Relaxed structures from a DFT study of one Hf atom on free-standing monolayer 1T-ZrS2 with one S vacancy in the upper face

They can include metastable forms and reference structures, such as a clean host or a free molecule. Learned potentials proposed many of the starting structures, and made any amorphous part.

A slab (HfS31Zr16, net moment 2 μB), relaxed in r2SCAN+rVV10:
48
Lattice="14.7135 0 0 -7.3568 12.7423 0 0 0 17" pbc="T T F"
Hf 5.515 9.545 6.515
S 7.443 8.363 7.302
S 5.572 11.79 7.349
S 10.923 2.222 7.374
S 3.87 2.268 7.372
S 3.585 8.461 7.394
S 0.028 2.107 7.517
S 7.388 2.175 7.546
S 1.874 5.342 7.517
S 9.213 5.313 7.523
S -1.839 5.357 7.521
S 5.555 5.358 7.518
S -3.657 8.548 7.503
S 0.008 8.523 7.501
S -1.826 11.734 7.534
S 1.878 11.713 7.497
S -5.618 11.745 7.591
Zr 2.134 1.28 8.641
Zr 12.654 1.232 8.675
Zr 7.316 10.359 8.815
Zr 0.03 4.32 8.929
Zr 5.518 7.529 8.937
Zr 0.065 10.608 8.92
Zr 3.798 10.612 8.918
Zr 5.632 1.084 8.991
Zr 9.185 1.066 8.979
Zr 3.747 4.427 9.018
Zr 11.014 4.391 9.021
Zr -1.824 7.494 8.965
Zr 1.887 7.499 8.996
Zr 9.166 7.488 8.966
Zr -3.68 10.641 8.952
Zr 7.382 4.337 9.051
S 3.621 0.118 10.309
S 11.142 0.087 10.321
S 1.871 3.135 10.308
S 12.881 3.127 10.306
S 7.394 0.022 10.428
S 5.524 3.22 10.419
S 9.233 3.206 10.416
S -3.667 6.439 10.441
S 0.012 6.388 10.402
S 7.361 6.414 10.44
S -5.53 9.603 10.384
S -1.834 9.616 10.389
S 1.864 9.632 10.4
S 3.693 6.427 10.472
S 5.572 9.631 10.485

A slab (HfS31Zr16, net moment 2 μB), relaxed in r2SCAN+rVV10:
48
Lattice="14.7135 0 0 -7.3568 12.7423 0 0 0 17" pbc="T T F"
S 7.338 2.184 6.706
S 9.216 5.313 6.749
S -3.648 8.547 6.749
S 5.487 5.38 6.784
S 3.668 8.523 6.769
S 0.012 8.558 6.806
S 7.299 8.562 6.819
S -1.823 11.742 6.781
S 1.85 11.721 6.768
S 11.119 2.099 6.877
S 3.642 2.237 6.863
S -1.725 5.32 6.892
S 1.756 5.318 6.947
S 5.491 11.812 6.955
S -5.595 11.797 7.54
Zr 5.545 1.146 8.245
Zr 9.085 1.13 8.178
Zr 7.362 4.293 8.216
Zr 11.042 4.303 8.227
Zr 9.148 7.436 8.18
Zr -1.885 7.52 8.214
Zr 0.038 10.699 8.212
Zr 3.731 4.406 8.288
Zr 5.481 7.473 8.278
Zr 1.848 7.566 8.255
Zr -3.485 10.592 8.251
Zr 3.615 10.591 8.259
Zr 7.094 10.512 8.417
Zr 12.568 0.972 8.584
Zr 2.152 1.309 8.572
Zr -0.007 4.638 8.614
S 7.372 0.058 9.687
S -1.806 3.229 9.697
S 9.183 3.23 9.659
S 5.549 3.275 9.7
S -3.692 6.402 9.654
S 7.345 6.373 9.676
S 3.663 6.451 9.747
S 1.77 9.622 9.723
S 9.163 9.323 9.816
S -1.798 9.595 9.755
S 3.889 0.093 9.936
S -0.113 0.208 9.89
S 1.824 3.364 9.869
S -0.028 6.624 9.909
S 5.377 9.53 9.886
S 3.485 12.704 9.868
Hf -5.518 11.637 10.294

A slab (HfS31Zr16, net moment 2 μB), relaxed in r2SCAN+rVV10:
48
Lattice="14.7135 0 0 -7.3568 12.7423 0 0 0 17" pbc="T T F"
S 3.549 2.079 6.514
S 7.296 2.122 6.484
S 5.43 5.325 6.546
S 9.171 5.304 6.532
S -3.741 8.521 6.5
S -0.029 8.477 6.525
S 3.648 8.478 6.525
S -1.876 11.7 6.515
S 1.812 11.69 6.537
S 11.062 2.061 6.634
S -1.792 5.273 6.622
S 1.725 5.266 6.615
S 7.301 8.529 6.557
S -5.55 11.757 6.598
S 5.453 11.786 6.649
Zr 9.009 1.093 7.94
Zr 7.261 4.23 7.944
Zr -1.948 7.514 7.912
Zr -0.086 10.638 7.899
Zr 5.438 1.11 8.043
Zr 10.958 4.253 7.999
Zr 1.842 7.442 7.963
Zr 5.494 7.363 8.029
Zr 9.139 7.438 7.969
Zr 3.606 10.532 7.964
Zr 7.341 10.616 8.009
Zr -3.698 10.662 7.983
Zr 3.622 4.133 8.054
Hf 2.093 0.947 8.186
Zr -0.026 4.516 8.246
Zr 12.542 0.919 8.306
S 0.008 0.132 9.36
S 9.156 3.177 9.424
S 12.875 3.159 9.416
S 7.333 6.376 9.438
S 10.997 6.391 9.411
S -1.845 9.534 9.421
S 1.781 9.551 9.404
S 5.47 9.57 9.423
S 9.146 9.554 9.441
S -0.055 12.728 9.444
S 5.597 3.253 9.541
S 3.63 6.356 9.457
S 1.704 3.167 9.561
S -0.028 6.507 9.557
S -3.612 12.591 9.639
S 3.465 12.651 9.581
Zr 3.697 2.127 10.516

A slab (HfS31Zr16, net moment 2 μB), relaxed in r2SCAN+rVV10:
48
Lattice="14.7135 0 0 -7.3568 12.7423 0 0 0 17" pbc="T T F"
S -5.337 11.428 6.171
S 4.299 2.616 6.619
S -3.603 8.319 6.759
S -1.547 11.83 6.799
S 0.082 8.451 7.03
S 5.79 5.38 7.137
S 9.304 5.235 7.207
S 7.6 2.29 7.252
S 1.744 5.035 7.293
S -1.784 5.117 7.317
S 7.134 8.486 7.282
S 11.037 2.098 7.425
S 3.63 8.643 7.427
S 2.085 11.721 7.442
S -0.097 1.634 7.565
Zr -3.505 10.645 7.787
Zr 2.283 2.185 7.894
Hf -6.302 12.065 8.172
Zr 5.547 1.233 8.271
Zr 9.245 7.478 8.271
Zr -1.78 7.49 8.393
Zr 0.041 10.618 8.425
S 5.964 11.462 8.4
Zr 1.849 7.333 8.644
Zr 3.917 4.503 8.665
Zr 7.33 4.394 8.806
Zr 5.228 7.194 8.771
Zr 9.065 1.071 8.904
Zr 10.966 4.362 8.85
Zr 12.573 1.155 8.975
Zr -0.052 4.318 8.973
S 3.273 0.203 9.105
Zr 3.592 10.463 9.212
Zr 6.978 9.442 9.516
S -5.34 10.018 9.533
S -1.988 9.678 9.658
S 5.567 3.1 10.035
S -3.743 6.613 9.954
S -0.233 12.706 9.97
S 1.959 3.192 10.086
S -0.18 6.464 10.116
S 7.472 6.719 10.069
S 1.545 9.45 10.172
S 9.208 3.273 10.272
S 3.368 6.328 10.315
S 10.885 0.034 10.443
S 12.836 3.157 10.383
S 4.939 9.103 10.829
